Relaxed surfaces of YGd3O6 (Ia-3)

Miller indices refer to the conventional cell with roughly a = 10.8 Å. A slab's termination, or an adsorbate's site, needn't be the most stable one. Unless it was free, the lattice is the bulk crystal's, which may come from another functional.

A (111) slab (48 Gd, 96 O and 16 Y atoms), relaxed in r2SCAN:
160
Lattice="15.2073 0 0 7.6036 13.1699 0 0 0 26.8081" pbc="T T F"
O 15.212 2.099 7.779
O 9.419 12.117 7.779
O 20.991 12.124 7.779
O 3.876 1.995 8.091
O 11.542 2.359 8.091
O 7.393 8.816 8.091
O 7.408 2.223 8.237
O 9.578 5.304 8.237
O 5.825 5.643 8.237
O 13.12 5.285 8.279
O 19.278 8.72 8.279
O 13.224 12.335 8.279
Y 0 0 8.535
Gd 9.506 3.049 8.578
Gd 5.491 3.413 8.578
Gd 7.814 6.708 8.578
Gd 11.753 0.173 8.653
Gd 1.877 2.905 8.653
Gd 9.181 10.092 8.653
Gd 13.537 3.148 8.826
Gd 20.92 10.149 8.826
Gd 11.165 13.043 8.826
Y 7.506 0.08 8.867
Y 11.385 6.461 8.867
Y 3.92 6.63 8.867
Gd 14.885 6.395 9.07
Gd 17.434 9.693 9.07
Gd 13.303 10.251 9.07
O 16.919 7.428 9.213
O 13.181 7.973 9.213
O 15.522 10.938 9.213
O 9.601 0.763 9.444
O 3.464 4.474 9.444
O 9.746 7.933 9.444
O 15.548 4.319 9.641
O 11.174 10.715 9.641
O 18.9 11.306 9.641
O 13.425 0.945 9.83
O 1.71 1.071 9.83
O 7.676 11.154 9.83
O 5.871 3.309 10.785
O 9.406 3.429 10.785
O 7.534 6.431 10.785
O 7.274 0.07 11.043
O 11.51 6.264 11.043
O 4.027 6.835 11.043
O 13.168 3.575 11.189
O 20.735 9.616 11.189
O 11.719 13.149 11.189
O 14.917 6.61 11.29
O 17.231 9.614 11.29
O 13.473 10.116 11.29
Gd 9.272 1.23 11.648
Gd 4.033 4.525 11.648
Gd 9.506 7.415 11.648
Gd 17.082 7.353 11.67
Gd 13.034 7.87 11.67
Gd 15.506 11.118 11.67
Y 7.604 4.39 11.846
Y 15.18 4.339 11.856
Y 11.375 11.024 11.856
Y 19.067 10.977 11.856
Gd 2.136 0.932 12.029
Gd 5.66 1.381 12.047
Gd 13.332 1.384 12.029
Gd 11.181 4.211 12.047
Gd 5.97 7.578 12.047
Gd 7.343 10.854 12.029
O 15.451 2.174 12.401
O 9.365 11.872 12.401
O 20.806 12.294 12.401
O 17.229 5.206 12.53
O 11.102 8.816 12.53
O 17.291 12.318 12.53
O 11.168 1.954 12.669
O 3.712 2.521 12.669
O 7.931 8.695 12.669
O 7.673 2.366 12.918
O 5.816 5.342 12.918
O 9.322 5.462 12.918
O 13.489 7.708 13.89
O 16.995 7.828 13.89
O 15.138 10.804 13.89
O 14.881 4.475 14.138
O 19.099 10.649 14.138
O 11.642 11.215 14.138
O 5.52 0.853 14.277
O 11.709 4.354 14.277
O 5.582 7.963 14.277
O 2.004 0.876 14.406
O 13.446 1.298 14.406
O 7.36 10.996 14.406
Gd 15.468 2.316 14.779
Gd 16.842 5.592 14.76
Gd 11.629 8.958 14.76
Gd 9.479 11.786 14.779
Gd 17.151 11.789 14.76
Gd 20.675 12.238 14.779
Y 11.436 2.145 14.952
Y 3.743 2.193 14.952
Y 7.631 8.832 14.952
Y 15.207 8.78 14.963
Gd 7.305 2.052 15.139
Gd 9.777 5.3 15.139
Gd 5.729 5.818 15.139
Gd 13.305 5.754 15.16
Gd 18.779 8.646 15.16
Gd 13.538 11.94 15.16
O 9.338 3.054 15.518
O 5.579 3.556 15.518
O 7.894 6.56 15.518
O 11.092 0.021 15.619
O 2.076 3.554 15.619
O 9.643 9.595 15.619
O 18.783 6.335 15.765
O 11.302 6.905 15.765
O 15.537 13.099 15.765
O 15.277 6.739 16.024
O 13.405 9.74 16.024
O 16.94 9.861 16.024
O 15.134 2.016 16.979
O 21.101 12.098 16.979
O 9.387 12.225 16.979
O 3.911 1.865 17.167
O 11.637 2.455 17.167
O 7.263 8.851 17.167
O 13.066 5.237 17.362
O 19.346 8.697 17.362
O 13.21 12.406 17.362
O 7.288 2.231 17.591
O 9.631 5.197 17.591
O 5.891 5.742 17.591
Gd 9.508 2.917 17.737
Gd 5.376 3.477 17.737
Gd 7.927 6.776 17.737
Y 18.89 6.54 17.94
Y 11.426 6.71 17.94
Y 15.306 13.089 17.94
Gd 11.646 0.125 17.982
Gd 1.889 3.021 17.982
Gd 9.275 10.023 17.982
Gd 13.629 3.078 18.156
Gd 14.995 6.461 18.229
Gd 17.321 9.756 18.229
Gd 13.305 10.123 18.229
Gd 20.934 10.264 18.156
Gd 11.058 12.998 18.156
Y 0 0 18.274
O 9.587 0.833 18.531
O 3.531 4.45 18.531
O 9.692 7.886 18.531
O 16.985 7.526 18.572
O 13.232 7.867 18.572
O 15.404 10.946 18.572
O 15.415 4.353 18.722
O 11.269 10.813 18.722
O 18.937 11.173 18.722
O 1.819 1.046 19.031
O 13.392 1.052 19.031
O 7.6 11.072 19.031
